Relaxed structures: R-3m SrCN2(01-12) on Pnma Ca3AsN(100)

3 cells of SrCN2(01-12) on 1 of Ca3AsN(100), with [20-2-1] along [001]; the film is strained by −1.1% and −2.0% in the plane and +3.1% along its normal. The learned potential PET-MAD placed the film on the substrate, for up to three pairs of terminations. DFT then relaxed up to 6 Å on each side of the interface, with the rest of the substrate held and the rest of the film rigid, and the same atoms of each slab alone.

The interface (14 As, 18 C, 42 Ca, 50 N and 18 Sr atoms), relaxed in r2SCAN+rVV10:
142
Lattice="6.6993 0 0 0 9.4959 0 0 0 56" pbc="T T F"
Ca 5.583 0.003 7.386
Ca 1.184 4.774 7.472
N 3.674 9.48 8.53
Ca 3.209 2.331 8.565
N 3.094 4.74 8.599
Ca 3.469 7.116 8.598
As 0.074 2.322 8.792
As 0.004 7.115 8.818
Ca 5.177 4.609 9.987
Ca 1.653 9.379 10.192
Ca 4.991 0.146 10.396
Ca 1.873 4.861 10.578
As 3.349 2.382 11.887
Ca 6.502 7.112 11.932
Ca 0.226 2.372 11.972
N 6.664 4.745 11.976
As 3.325 7.176 12.007
N 0.008 9.489 11.99
Ca 4.825 0.17 13.42
Ca 4.825 4.578 13.42
Ca 1.475 4.918 13.819
Ca 1.475 9.326 13.819
As 6.693 2.374 15.206
N 3.35 0 15.292
Ca 3.116 2.374 15.321
N 3.35 4.748 15.292
Ca 3.583 7.122 15.263
As 0.006 7.122 15.378
Ca 5.224 0.17 16.765
Ca 5.224 4.578 16.765
Ca 1.874 4.918 17.164
Ca 1.874 9.326 17.164
N 0 0 18.637
As 3.356 2.374 18.551
N 0 4.748 18.637
Ca 6.466 7.122 18.608
Ca 0.234 2.374 18.666
As 3.343 7.122 18.723
Ca 4.825 0.17 20.11
Ca 4.825 4.578 20.11
Ca 1.475 4.918 20.509
Ca 1.475 9.326 20.509
As 6.693 2.374 21.896
N 3.35 0 21.982
Ca 3.116 2.374 22.011
N 3.35 4.748 21.982
Ca 3.583 7.122 21.953
As 0.006 7.122 22.068
Ca 5.224 0.17 23.455
Ca 5.224 4.578 23.455
Ca 1.874 4.918 23.854
Ca 1.874 9.326 23.854
N 0.025 0.039 25.331
As 3.368 2.318 25.264
Ca 0.169 2.392 25.283
N 0.001 4.728 25.327
As 3.362 7.144 25.347
Ca 6.533 7.132 25.356
Ca 4.758 4.593 26.692
Ca 1.774 0.088 26.905
Ca 5.101 0.148 27.11
Ca 1.454 4.744 27.325
Ca 3.405 7.145 28.39
As 6.613 7.165 28.412
As 0.018 2.371 28.607
N 3.461 4.801 28.69
N 3.138 9.455 28.853
Ca 3.337 2.375 29.03
Ca 5.445 4.873 29.751
Ca 1.091 9.338 29.849
N 4.072 2.224 31.372
Sr 4.223 9.096 31.564
Sr 2.021 5.745 31.792
N 1.865 8.258 31.93
C 3.144 2.742 31.99
N 6.286 5.098 31.988
Sr 6.475 2.613 32.111
C 5.356 5.862 32.223
C 0.895 8.902 32.291
N 4.395 6.606 32.375
N 6.606 0.119 32.465
N 2.204 3.272 32.568
N 3.98 9.301 34.361
N 1.726 6.005 34.457
N 6.194 2.818 34.63
C 3.096 0.371 34.999
C 0.838 6.625 35.035
Sr 4.127 6.761 35.022
Sr 6.412 0.295 35.101
Sr 1.962 3.51 35.113
C 5.312 3.51 35.135
N 2.204 0.937 35.643
N 4.429 4.2 35.641
N 6.647 7.248 35.621
N 6.159 0.591 37.613
N 1.693 3.757 37.613
N 3.926 6.922 37.613
Sr 1.907 1.118 38.252
C 5.255 1.118 38.254
C 0.788 4.283 38.254
Sr 4.14 4.283 38.252
C 3.022 7.449 38.254
Sr 6.373 7.449 38.252
N 4.351 1.647 38.893
N 6.584 4.812 38.893
N 2.118 7.978 38.893
N 1.716 1.367 40.829
N 3.949 4.532 40.829
N 6.182 7.697 40.829
C 0.811 1.893 41.469
Sr 4.162 1.893 41.468
C 3.044 5.059 41.469
Sr 6.396 5.059 41.468
Sr 1.929 8.224 41.468
C 5.277 8.224 41.469
N 6.607 2.422 42.109
N 2.14 5.587 42.109
N 4.374 8.753 42.109
N 3.874 2.051 44.066
N 6.107 5.216 44.066
N 1.641 8.382 44.066
C 2.986 2.676 44.639
C 5.219 5.841 44.639
C 0.753 9.007 44.639
Sr 6.331 2.68 44.691
Sr 1.865 5.845 44.691
Sr 4.098 9.011 44.691
N 6.565 0.138 45.209
N 2.099 3.303 45.209
N 4.332 6.468 45.209
N 6.161 2.801 47.328
N 1.695 5.966 47.328
N 3.928 9.132 47.328
C 2.991 0.297 47.796
Sr 6.395 0.259 47.758
Sr 1.929 3.425 47.758
C 5.224 3.463 47.796
C 0.758 6.628 47.796
Sr 4.162 6.59 47.758
N 2.066 0.953 48.239
N 4.299 4.118 48.239
N 6.532 7.283 48.239

The strained slab of R-3m SrCN2(01-12) alone (18 C, 36 N and 18 Sr atoms), relaxed in r2SCAN+rVV10:
72
Lattice="6.6993 0 0 0 9.4959 0 0 0 30.24" pbc="T T F"
N 3.822 2.081 6.773
N 6.053 5.241 6.791
N 1.583 8.408 6.776
C 2.9 2.737 7.226
C 5.129 5.903 7.234
C 0.661 9.065 7.228
Sr 6.197 2.771 7.251
Sr 1.728 5.939 7.251
Sr 3.956 9.107 7.252
N 6.424 0.236 7.691
N 1.964 3.403 7.69
N 4.192 6.575 7.687
N 6.042 2.878 9.796
N 1.578 6.046 9.796
N 3.808 9.21 9.797
Sr 6.277 0.34 10.314
Sr 1.81 3.507 10.314
Sr 4.046 6.671 10.313
C 2.921 0.346 10.367
C 5.155 3.509 10.366
C 0.691 6.676 10.367
N 2.032 0.977 10.934
N 4.267 4.141 10.933
N 6.5 7.306 10.934
N 5.988 0.606 12.879
N 1.522 3.771 12.879
N 3.755 6.936 12.879
Sr 1.736 1.133 13.518
C 5.084 1.132 13.519
C 0.617 4.298 13.519
Sr 3.969 4.298 13.518
C 2.851 7.463 13.519
Sr 6.202 7.463 13.518
N 4.18 1.661 14.159
N 6.413 4.827 14.159
N 1.947 7.992 14.159
N 1.545 1.381 16.094
N 3.778 4.546 16.094
N 6.011 7.712 16.094
C 0.64 1.908 16.735
Sr 3.991 1.908 16.733
C 2.873 5.073 16.735
Sr 6.225 5.073 16.733
Sr 1.758 8.238 16.733
C 5.106 8.238 16.735
N 6.436 2.437 17.375
N 1.969 5.602 17.375
N 4.203 8.767 17.375
N 3.703 2.066 19.332
N 5.936 5.231 19.332
N 1.47 8.396 19.332
C 2.815 2.691 19.904
C 5.048 5.856 19.904
C 0.582 9.021 19.904
Sr 6.16 2.694 19.957
Sr 1.694 5.86 19.957
Sr 3.927 9.025 19.957
N 6.394 0.152 20.474
N 1.928 3.317 20.474
N 4.161 6.483 20.474
N 5.99 2.816 22.593
N 1.524 5.981 22.593
N 3.757 9.146 22.593
Sr 6.224 0.274 23.024
Sr 1.758 3.439 23.024
Sr 3.991 6.604 23.024
C 2.82 0.312 23.061
C 5.053 3.477 23.061
C 0.587 6.643 23.061
N 1.895 0.967 23.504
N 4.128 4.132 23.504
N 6.361 7.298 23.504

The interface (14 As, 18 C, 42 Ca, 50 N and 18 Sr atoms), relaxed in r2SCAN+rVV10:
142
Lattice="6.6993 0 0 0 9.4959 0 0 0 56" pbc="T T F"
Ca 1.332 4.791 7.575
Ca 1.332 9.459 7.573
N 3.221 4.778 8.73
Ca 3.675 7.122 8.686
N 3.221 9.465 8.729
Ca 3.407 2.374 8.767
As 0.198 2.375 8.87
As 0.127 7.126 8.945
Ca 5.29 0.105 10.08
Ca 5.29 4.642 10.081
Ca 1.936 4.881 10.691
Ca 1.935 9.361 10.69
As 3.398 2.375 11.988
Ca 0.187 2.374 12.056
N 6.686 4.754 12.066
Ca 6.471 7.122 12.058
N 6.686 9.49 12.066
As 3.365 7.123 12.182
Ca 4.825 0.17 13.516
Ca 4.825 4.578 13.516
Ca 1.475 4.918 13.915
Ca 1.475 9.326 13.915
As 6.693 2.374 15.302
N 3.35 0 15.388
Ca 3.116 2.374 15.417
N 3.35 4.748 15.388
Ca 3.583 7.122 15.358
As 0.006 7.122 15.473
Ca 5.224 0.17 16.861
Ca 5.224 4.578 16.861
Ca 1.874 4.918 17.26
Ca 1.874 9.326 17.26
As 3.356 2.374 18.647
N 0 0 18.733
N 0 4.748 18.733
Ca 6.466 7.122 18.703
Ca 0.234 2.374 18.762
As 3.343 7.122 18.819
Ca 4.825 0.17 20.206
Ca 4.825 4.578 20.206
Ca 1.475 4.918 20.605
Ca 1.475 9.326 20.605
As 6.693 2.374 21.992
Ca 3.583 7.122 22.049
N 3.35 0 22.078
Ca 3.116 2.374 22.107
N 3.35 4.748 22.078
As 0.006 7.122 22.164
Ca 5.224 0.17 23.551
Ca 5.224 4.578 23.551
Ca 1.874 4.918 23.95
Ca 1.874 9.326 23.95
As 3.349 2.303 25.294
N 6.69 4.749 25.408
Ca 6.516 7.12 25.415
Ca 0.224 2.371 25.461
As 3.304 7.154 25.504
N 0.006 9.488 25.475
Ca 4.663 4.62 26.68
Ca 4.775 0.081 26.859
Ca 1.376 4.877 27.404
Ca 1.471 9.364 27.385
As 0.026 2.427 28.562
N 3.404 4.673 28.586
Ca 3.088 2.368 28.828
As 6.624 7.131 28.817
Ca 3.3 7.087 28.893
N 3.52 0.028 28.987
Ca 5.247 4.641 29.738
Ca 5.623 0.167 29.912
N 3.458 6.852 31.321
N 3.557 2.45 31.728
Sr 2.921 9.417 31.707
C 4.455 3.263 31.945
Sr 1.152 3.413 31.897
C 2.515 6.371 31.935
N 5.349 4.092 32.127
Sr 5.827 6.646 32.174
N 0.733 0.992 32.288
C 6.427 0.319 32.374
N 5.405 9.113 32.384
N 1.557 5.912 32.558
N 3.246 0.201 34.547
N 1.148 3.351 34.547
N 5.581 6.554 34.682
Sr 3.573 2.695 35.017
C 0.244 2.732 35.096
Sr 1.337 5.863 35.132
C 2.361 9.066 35.111
Sr 5.694 9.082 35.109
C 4.69 5.881 35.189
N 6.027 2.116 35.647
N 3.792 5.209 35.693
N 1.466 8.415 35.662
N 3.264 2.458 37.628
N 1.03 5.623 37.628
N 5.497 8.789 37.628
C 2.359 1.931 38.269
Sr 5.71 1.931 38.267
C 0.126 5.096 38.269
Sr 3.477 5.096 38.267
Sr 1.244 8.262 38.267
C 4.592 8.262 38.269
N 1.455 1.402 38.909
N 5.921 4.568 38.909
N 3.688 7.733 38.909
N 5.519 1.683 40.844
N 3.286 4.848 40.844
N 1.053 8.013 40.844
Sr 1.267 1.156 41.483
C 4.615 1.156 41.484
C 2.382 4.321 41.484
Sr 5.733 4.321 41.483
C 0.149 7.487 41.484
Sr 3.5 7.487 41.483
N 3.711 0.627 42.124
N 1.478 3.792 42.124
N 5.944 6.958 42.124
N 0.978 0.998 44.081
N 5.444 4.163 44.081
N 3.211 7.329 44.081
C 0.09 0.373 44.654
Sr 3.435 0.369 44.706
Sr 1.202 3.535 44.706
C 4.556 3.538 44.654
C 2.323 6.704 44.654
Sr 5.668 6.7 44.706
N 3.67 2.912 45.224
N 1.437 6.077 45.224
N 5.903 9.242 45.224
N 3.265 0.248 47.343
N 1.032 3.413 47.343
N 5.498 6.579 47.343
C 0.095 2.752 47.811
Sr 3.499 2.79 47.774
C 4.561 5.917 47.811
Sr 1.266 5.955 47.774
C 2.328 9.082 47.811
Sr 5.732 9.121 47.774
N 5.869 2.097 48.254
N 3.636 5.262 48.254
N 1.403 8.427 48.254
